Relaxed structures: amorphous Sn66Al21Si13 oxide

A learned potential made each cell by melting and quenching, and DFT then relaxed it at 0 K.

A cell of the glass, with its volume free (Al8O66Si4Sn23), relaxed in r2SCAN+rVV10:
101
Lattice="10.6924 0 0 0 10.6924 0 0 0 10.6924" pbc="T T T"
O 9.945 4.107 0.032
Si 9.054 5.471 0.056
O 6.521 9.819 0.28
O 0.099 8.427 0.368
O 4.691 1.486 0.592
O 0.585 1.705 0.619
Sn 2.634 1.111 0.7
Sn 6.702 1.006 1.006
O 2.376 9.838 0.977
Sn 4.411 6.569 1.161
O 2.657 3.071 1.306
Sn 0.706 3.642 1.325
O 8.69 8.724 1.255
O 8.752 0.998 1.393
O 6.665 2.928 1.548
Sn 4.649 3.341 1.468
O 8.776 5.798 1.651
Al 7.395 4.525 1.776
O 4.817 8.347 1.803
O 1.063 5.42 1.972
Si 10.308 8.568 1.992
Sn 6.724 8.824 2.126
O 5.678 5.122 2.175
O 1.252 8.017 2.538
O 0.12 10.103 2.568
Al 1.955 9.721 2.726
O 6.437 0.011 2.758
O 2.459 0.855 2.758
O 10.398 2.846 2.993
O 3.579 6.074 3.051
O 6.959 7.174 3.211
Sn 9.6 0.962 3.263
O 4.505 2.649 3.333
Al 8.541 6.342 3.414
O 9.688 7.756 3.367
O 7.918 4.633 3.485
Sn 1.633 6.352 3.624
Si 3.145 1.906 3.847
O 3.018 9.25 3.98
O 8.616 10.048 4.039
O 7.898 1.862 4.131
O 2.154 3.09 4.237
Sn 5.288 5.595 4.155
O 0.168 5.339 4.616
Al 7.761 3.473 4.788
Sn 7.022 0.226 5.029
Sn 0.342 3.211 4.995
Al 9.109 8.566 4.962
O 5.434 9.782 4.999
O 3.545 0.927 5.077
O 10.481 1.237 5.139
Si 3.852 10.001 5.094
O 6.219 4.159 5.277
O 8.61 6.709 5.279
O 5.486 7.01 5.498
O 2.167 7.132 5.5
O 3.849 4.919 5.587
O 9.127 3.855 5.808
O 7.714 9.02 5.986
Al 9.727 5.509 6.061
O 10.462 9.13 6.058
O 6.039 1.717 6.195
Sn 4.852 3.445 6.643
O 3.341 9.44 6.557
Sn 3.865 6.713 6.706
O 0.969 3.845 6.754
O 8.293 0.701 6.852
Sn 7.096 7.481 6.966
Sn 0.967 7.751 7.049
Sn 10.268 0.264 7.096
O 1.505 0.796 7.119
O 10.246 6.491 7.353
O 3.537 2.279 7.546
O 7.29 5.686 7.693
O 5.243 7.798 7.775
Sn 3.34 0.145 7.987
Sn 6.855 1.437 8.049
O 4.343 5.166 8.141
O 2.402 6.696 8.112
Sn 1.533 2.65 8.199
O 6.116 3.307 8.296
O 5.438 0.061 8.395
O 10.273 1.919 8.498
O 1.143 9.085 8.487
O 7.584 8.464 8.829
Sn 6.113 5.203 9.212
O 9.574 10.125 9.314
Al 2.931 5.397 9.355
Sn 5.665 8.894 9.415
O 3.663 9.319 9.442
O 2.359 1.11 9.461
O 1.846 4.065 9.555
O 7.638 1.551 9.876
O 9.296 6.745 9.879
Al 9.051 8.512 10.038
Sn 1.949 8.519 10.21
Sn 9.639 1.178 10.254
O 5.727 6.971 10.309
O 7.505 4.793 10.603
O 2.781 6.728 10.649
O 4.447 4.736 10.653

A cell of the glass, with its volume free (Al6O65Si5Sn23), relaxed in r2SCAN+rVV10:
99
Lattice="10.5762 0 0 0 10.5762 0 0 0 10.5762" pbc="T T T"
O 4.738 9.742 0.219
O 9.661 5.882 0.456
O 9.793 8.581 0.465
O 7.763 2.868 0.609
Sn 7.752 6.835 0.665
O 2.24 9.18 0.659
O 5.237 4.108 0.8
O 10.282 3.17 0.935
Si 0.979 2.115 1.146
Sn 0.613 7.137 1.063
Sn 4.039 7.87 1.107
O 5.954 1.413 1.173
Sn 3.302 4.436 1.176
O 8.623 0.189 1.261
O 2.569 6.402 1.444
O 5.722 6.761 1.435
Si 5.087 0.122 1.523
O 3.564 0.687 1.815
O 2.13 3.039 1.776
O 7.752 5.147 1.754
Al 9.461 4.557 1.894
Al 9.362 9.356 2.133
O 0.657 0.892 2.162
Sn 7.704 1.81 2.29
O 8.352 7.829 2.403
Sn 2.061 10.085 2.539
O 0.498 8.638 2.588
O 5.929 9.889 2.611
O 0.022 5.705 2.717
Sn 6.024 5.1 2.78
O 3.538 8.639 2.918
O 4.092 4.716 3.069
O 9.065 3.253 3.192
O 6.252 3.101 3.347
O 9.231 9.79 3.862
O 5.759 7.094 3.96
O 7.497 1.186 4.177
O 1.767 4.458 4.225
Si 0.751 5.665 4.192
Sn 7.717 7.412 4.25
Sn 5.095 8.994 4.209
O 7.568 5.416 4.291
O 1.773 10.295 4.495
Al 3.397 4.397 4.697
O 1.222 7.116 4.661
O 4.464 0.292 4.829
Sn 0.231 8.899 4.836
Sn 5.728 2.013 5.063
Sn 8.57 3.83 5.076
O 6.94 9.078 5.119
Al 8.08 10.455 5.218
O 10.169 5.132 5.274
O 3.996 5.759 5.522
O 9.221 7.726 5.539
O 4.03 2.993 5.577
O 3.953 8.472 5.851
O 6.831 3.505 6.058
O 9.578 10.503 6.15
Sn 2.976 10.367 6.3
O 6.835 0.772 6.454
O 9.802 2.896 6.53
Si 4.054 6.961 6.506
O 1.312 9.126 6.507
O 8.332 5.581 7.021
O 1.836 1.389 7.131
O 2.151 4.284 7.073
Sn 0.228 4.696 7.188
Al 8.978 7.214 7.217
O 4.415 1.086 7.287
O 5.542 6.725 7.265
Sn 10.449 1.051 7.455
O 2.874 6.92 7.639
Si 5.882 0.43 7.739
Sn 6.595 4.895 7.666
O 0.038 6.737 7.654
Sn 3.334 2.867 7.774
O 5.531 9.451 7.839
O 8.18 8.454 8.183
O 5.007 3.871 8.316
Sn 1.265 8.318 8.282
O 2.807 9.71 8.427
O 10.573 9.826 8.726
O 7.432 3.562 8.876
O 0.076 3.888 8.947
Sn 6.15 7.952 8.88
O 9.16 1.224 9.018
O 6.448 0.999 9.126
Al 2.989 6.223 9.265
O 6.992 6.197 9.419
O 3.857 1.983 9.656
Sn 9.12 3.085 9.777
O 2.859 4.61 9.819
O 1.509 7.088 9.807
O 4.334 7.28 9.773
Sn 8.801 9.843 9.788
Sn 2.942 0.213 10.104
Sn 5.875 2.725 10.067
O 1.31 1.406 10.28
O 7.176 8.712 10.502

A cell of the glass, with its volume free (Al8O66Si4Sn23), relaxed in r2SCAN+rVV10:
101
Lattice="10.5404 0 0 0 10.5404 0 0 0 10.5404" pbc="T T T"
O 9.121 9.414 0.143
O 0.345 5.893 0.312
O 3.567 2.579 0.519
O 5.641 5.068 0.501
O 6.485 10.206 0.517
O 7.332 7.111 0.601
Sn 9.714 7.539 0.668
O 1.035 0.949 0.798
O 8.512 1.326 0.799
O 8.059 4.272 0.908
O 3.566 10.245 0.853
Al 9.866 4.644 1.219
O 6.07 2.157 1.3
O 2.928 5.532 1.297
O 5.127 8.011 1.374
Sn 10.017 0.103 1.662
Al 7.042 0.776 1.933
Sn 2.093 2.251 1.884
Sn 6.383 3.981 2.082
O 0.038 8.714 2.127
O 0.34 3.569 2.179
O 9.364 6.143 2.203
Al 6.454 7.244 2.282
O 2.582 8.025 2.473
Si 2.685 6.373 2.593
Sn 4.222 9.41 2.575
O 8.333 10.501 2.86
O 5.795 0.041 3.121
O 6.727 5.681 3.098
O 7.796 8.099 3.079
O 2.736 0.798 3.235
O 2.568 3.759 3.309
O 1.214 6.209 3.28
O 10.329 1.25 3.367
Al 0.861 8.041 3.544
O 7.5 1.995 3.707
O 5.298 3.355 3.701
O 3.806 6.071 3.756
O 5.493 8.037 3.847
Sn 0.601 4.241 4.051
Sn 8.543 6.52 4.104
Si 8.915 1.165 4.167
O 9.02 4.561 4.356
O 3.577 9.351 4.488
Sn 6.968 9.396 4.488
O 1.055 9.602 4.531
Si 2.424 10.521 4.62
O 10.026 7.787 4.695
Sn 3.853 4.293 4.778
Sn 6.015 2.066 5.132
O 1.31 2.793 5.23
O 8.678 10.349 5.199
Sn 4.283 7.452 5.351
O 9.189 2.241 5.492
O 0.363 5.416 5.668
O 2.312 7.286 5.716
O 7.495 7.861 5.733
Al 10.108 9.31 5.692
O 5.881 0.227 5.864
O 5.139 5.64 5.871
O 2.829 0.653 6.022
O 4.356 2.851 6.083
Al 8.706 3.99 6.067
O 7.011 3.349 6.298
O 2.704 4.789 6.478
Si 1.602 6.045 6.466
O 0.264 0.1 6.699
Sn 0.269 2.067 6.705
O 8.048 5.612 6.665
O 4.773 8.482 6.929
Sn 4.13 10.316 7.282
Sn 6.227 4.865 7.405
O 9.799 8.548 7.355
O 9.8 3.697 7.525
Sn 8.134 7.448 7.65
Sn 3.138 3.123 7.812
O 1.085 6.455 7.928
O 1.519 2.093 8.191
O 2.304 9.77 8.325
O 4.241 1.495 8.417
O 4.661 4.28 8.527
Sn 0.256 9.9 8.585
O 6.431 6.526 8.709
O 7.351 8.993 8.774
O 9.327 0.749 8.882
O 7.379 4.155 8.983
Sn 0.221 5.038 8.988
O 6.859 1.367 9.236
O 2.215 4.396 9.241
O 4.716 9.71 9.242
O 8.982 6.392 9.296
Sn 8.423 2.592 9.713
O 3.933 7.21 9.708
Al 7.88 10.437 9.789
Sn 5.895 8.208 9.98
Sn 2.845 8.888 10.027
Al 7.329 5.539 10.148
O 0.859 8.583 10.063
O 10.08 3.587 10.196
Sn 3.813 5.184 10.16
Sn 4.986 1.15 10.312

A cell of the glass, with its volume free (Al8O68Si5Sn23), relaxed in r2SCAN+rVV10:
104
Lattice="10.783 0 0 0 10.783 0 0 0 10.783" pbc="T T T"
O 7.669 5.074 0.083
O 7.625 2.466 0.257
O 0.418 8.78 0.288
Al 8.901 3.887 0.414
Sn 3.775 5.6 0.371
O 6.059 10.072 0.378
O 10.675 0.385 0.534
O 10.301 5.174 0.684
O 8.621 9.394 0.919
O 5.219 4.28 1.168
Si 10.181 9.724 1.161
O 2.579 10.043 1.199
Sn 5.761 2.35 1.278
O 2.406 4.596 1.434
Sn 1.825 7.947 1.52
Sn 10.555 1.981 1.714
Sn 6.66 5.87 1.655
O 3.711 7.202 1.668
O 4.168 1.352 1.881
O 9.241 3.539 2.207
O 1.569 2.31 2.304
O 6.724 7.865 2.313
Sn 6.664 9.972 2.272
Al 10.257 5.381 2.435
Si 3.436 0.04 2.471
O 6.909 1.182 2.578
O 8.567 6.03 2.724
O 0.529 6.833 2.686
O 10.68 9.756 2.664
Si 2.129 3.774 2.771
O 4.699 9.728 2.837
O 6.513 3.64 3.222
O 5.439 5.951 3.286
O 9.592 1.302 3.374
O 2.359 8.563 3.37
O 0.742 4.437 3.53
Sn 4.387 7.745 3.461
O 7.969 9.591 3.71
O 2.638 0.318 3.817
Sn 8.081 2.58 3.826
O 3.404 3.843 3.773
Al 5.097 4.397 4.04
Sn 8.104 7.584 3.964
Sn 9.807 10.296 4.416
Sn 1.143 7.527 4.596
O 9.975 8.271 4.666
O 3.242 6.753 4.815
O 5.828 8.081 4.874
O 9.266 3.706 5.159
O 4.569 2.134 5.329
Al 1.985 0.767 5.364
O 1.762 2.521 5.381
O 5.776 10.646 5.398
O 7.966 6.477 5.538
Sn 0.546 4.154 5.641
O 0.409 0.071 5.702
O 7.129 2.337 5.663
Al 3.397 3.353 5.832
O 4.833 4.675 5.773
O 8.579 0.158 5.859
O 0.286 6.19 5.887
Si 5.801 1.378 5.98
Si 5.78 9.185 6.094
O 1.737 8.504 6.279
O 2.339 4.691 6.439
Sn 4.216 6.505 6.546
O 2.906 0.362 6.839
O 4.363 8.711 6.807
Sn 8.381 3.61 7.023
O 7.02 8.987 7.086
Sn 8.084 7.285 7.336
O 10.552 3.516 7.406
O 9.723 8.578 7.546
Al 2.879 9.492 7.476
Sn 9.496 10.656 7.531
O 5.739 1.133 7.619
O 5.899 6.528 7.63
O 3.382 2.994 7.69
Sn 0.765 7.423 7.684
O 8.309 5.364 7.964
O 2.794 6.504 7.99
O 8.755 1.925 8.074
Al 2.834 4.646 8.251
O 6.711 3.539 8.371
O 0.241 0.519 8.639
Sn 3.891 1.348 8.611
O 1.617 8.967 8.688
O 10.585 6.369 8.943
Sn 0.532 2.508 8.974
O 3.601 10.237 9.123
O 8.031 10.609 9.101
Sn 7.083 1.697 9.204
Sn 6.386 5.396 9.207
O 1.515 4.267 9.391
O 4.272 4.821 9.365
O 7.741 7.376 9.363
O 2.17 1.607 9.853
O 5.264 1.788 10.107
Sn 7.34 9.069 10.121
Sn 1.721 10.394 10.091
Al 0.658 5.614 10.217
O 10.181 2.791 10.592
O 2.014 6.654 10.705
O 5.608 6.573 10.781

A cell of the glass, with its volume free (Al6O65Si5Sn23), relaxed in r2SCAN+rVV10:
99
Lattice="10.5763 0 0 0 10.5763 0 0 0 10.5763" pbc="T T T"
Si 8.753 0.68 0.275
O 6.883 4.995 0.271
Sn 2.088 7.456 0.285
Sn 5.341 1.444 0.498
O 10.166 10.218 0.71
O 9.9 3.811 0.803
Sn 6.34 8.968 0.883
O 0.134 7.816 1.024
Al 3.63 4.06 1.269
O 5.073 7.461 1.252
Al 1.449 0.035 1.442
Sn 9.977 5.902 1.396
O 2.452 8.987 1.434
O 3.887 2.329 1.515
O 4.989 5.035 1.701
O 8.727 1.353 1.765
O 0.951 1.815 1.799
O 6.122 0.212 1.893
O 2.715 6.34 1.977
Al 6.746 4.621 2.096
O 6.432 2.876 2.247
O 7.683 8.589 2.234
O 2.513 3.962 2.609
O 8.517 4.804 2.64
Sn 9.543 9.078 2.615
Sn 10.114 3.085 2.667
O 0.467 5.018 2.845
Al 4.742 6.524 2.807
O 2.955 0.199 2.86
O 9.577 7.151 3.109
O 0.694 9.84 3.116
Sn 7.221 1.338 3.217
Sn 2.576 2.057 3.181
O 6.468 6.05 3.298
Si 2.085 5.476 3.379
Sn 2.508 8.879 3.527
O 4.393 8.022 3.828
O 3.786 5.501 3.966
O 8.756 2.495 4.122
O 8.787 10.373 4.128
O 1.64 7.017 4.183
O 0.779 2.254 4.269
Sn 8.214 6.287 4.25
O 6.256 0.539 4.737
O 3.296 2.476 5.049
O 1.721 4.813 5.01
Sn 9.899 1.171 5.198
O 10.064 6.005 5.484
O 8.317 8.063 5.476
O 2.849 9.242 5.502
Sn 3.795 4.519 5.691
O 7.741 4.992 5.75
Si 1.254 6.331 5.821
Sn 7.325 9.872 5.811
Sn 4.279 7.783 5.885
O 0.878 0.307 6.118
O 5.357 6.018 6.076
O 5.459 3.572 6.296
Sn 1.861 2.175 6.428
O 2.881 6.453 6.455
O 0.655 7.882 6.475
O 8.59 0.71 6.64
O 5.959 8.62 6.607
O 10.465 2.721 6.654
Si 6.381 4.825 6.743
Al 9.464 7.631 6.802
Sn 9.637 4.542 6.882
Sn 1.778 9.409 7.315
O 2.88 3.714 7.362
O 0.885 5.463 7.374
O 7.72 3.532 7.635
O 6.406 0.263 7.699
O 8.836 6.256 7.729
O 3.665 8.809 7.785
O 2.409 0.892 7.933
O 9.181 8.909 7.994
Sn 7.719 1.65 8.227
O 6.249 5.386 8.351
Sn 5.421 9.304 8.495
O 9.722 4.168 8.939
Sn 2.231 4.99 8.851
O 1.145 8.638 9.192
Sn 8.072 5.299 9.293
Si 2.677 1.556 9.442
O 3.396 6.793 9.435
O 4.252 1.924 9.457
O 1.612 2.898 9.506
O 9.525 1.477 9.574
O 6.259 7.809 9.593
Sn 9.756 8.592 9.85
Al 10.476 2.971 9.958
O 3.78 4.469 10.131
O 7.21 1.658 10.208
Sn 5.173 6.072 10.222
O 8.017 9.831 10.345
O 5.078 10.085 10.299
O 1.073 5.74 10.355
O 2.171 0.494 10.482
O 8.841 6.752 10.455

A cell of the glass, with its volume free (Al8O66Si4Sn23), relaxed in r2SCAN+rVV10:
101
Lattice="10.9052 0 0 0 10.9052 0 0 0 10.9052" pbc="T T T"
Al 4.735 10.625 0.065
O 6.528 10.686 0.19
Sn 7.469 1.583 0.298
Sn 0.493 1.899 0.316
O 8.028 3.442 0.386
Al 1.669 9.743 0.667
O 8.216 6.054 0.912
Sn 4.096 2.985 1.231
O 0.309 4.954 1.155
O 0.715 0.119 1.331
O 2.053 2.749 1.294
Sn 1.161 6.995 1.292
O 8.842 9.481 1.573
O 6.569 7.833 1.66
O 5.947 2.547 1.824
O 2.464 8.691 1.829
O 4.755 9.962 1.797
O 2.597 5.761 1.871
O 10.278 2.244 2.042
Sn 6.947 9.83 2.111
Sn 9.74 0.207 2.161
O 7.835 0.952 2.226
Al 1.682 4.211 2.291
O 5.881 5.178 2.589
Sn 7.569 6.382 2.818
Si 3.768 9.056 2.794
O 0.146 7.419 2.866
Al 6.703 3.612 3.025
O 3.444 3.811 3.011
O 8.342 4.403 3.092
Al 9.812 3.384 3.327
O 4.431 7.67 3.261
Sn 4.058 5.753 3.389
O 0.49 4.194 3.646
O 8.523 7.9 3.704
O 6.486 9.835 4.048
O 3.268 9.923 4.035
O 10.208 10.414 3.957
Sn 10.359 8.32 4.465
O 2.344 6.231 4.626
O 9.383 2.389 4.675
O 6.416 3.348 4.718
O 6.649 6.642 4.742
O 1.397 1.444 4.827
Al 0.254 0.199 5.291
O 4.67 5.254 5.308
Sn 7.229 8.508 5.273
Sn 0.847 5.094 5.43
O 10.239 6.463 5.398
O 0.919 9.344 5.51
O 4.514 1.667 5.571
Al 2.688 9.513 5.597
Si 5.821 2.503 5.923
O 9.024 9.052 6.037
Sn 2.686 2.054 6.139
O 2.397 4.03 6.242
O 3.742 8.248 6.28
Sn 6.376 5.475 6.446
Sn 3.335 6.196 6.433
O 6.989 1.472 6.461
Sn 9.232 2.696 6.579
O 10.45 0.888 6.743
O 8.085 4.495 6.666
O 10.502 4.315 6.777
O 2.63 10.894 6.755
Al 9.357 5.803 6.887
O 7.792 6.949 7.009
O 6.258 9.271 7.046
O 5.496 3.559 7.227
O 1.61 6.445 7.288
O 4.957 6.397 7.7
Sn 6.539 0.241 7.954
Sn 8.843 8.501 8.031
O 10.09 6.904 8.102
Sn 4.657 8.432 8.133
O 3.267 1.996 8.207
O 8.282 10.464 8.401
O 9.091 2.278 8.469
O 10.658 9.416 8.466
O 2.627 8.822 8.594
Sn 10.027 0.513 8.705
Sn 2.696 0.041 8.751
Sn 0.92 7.701 8.782
O 4.793 10.521 8.831
Sn 4.809 2.911 9.134
O 6.524 1.835 9.28
O 0.974 0.752 9.511
O 6.945 5.43 9.743
O 8.14 8.263 9.815
O 0.684 3.375 9.929
O 9.612 5.042 9.886
O 5.111 8.184 10.049
O 1.206 6.094 10.055
Si 0.223 4.829 10.398
O 4.346 4.191 10.529
Si 8.197 4.883 10.646
Sn 6.757 7.251 10.648
O 9.481 0.97 10.742
O 2.999 10.364 10.668
O 4.375 1.518 10.78
O 0.771 8.431 10.815
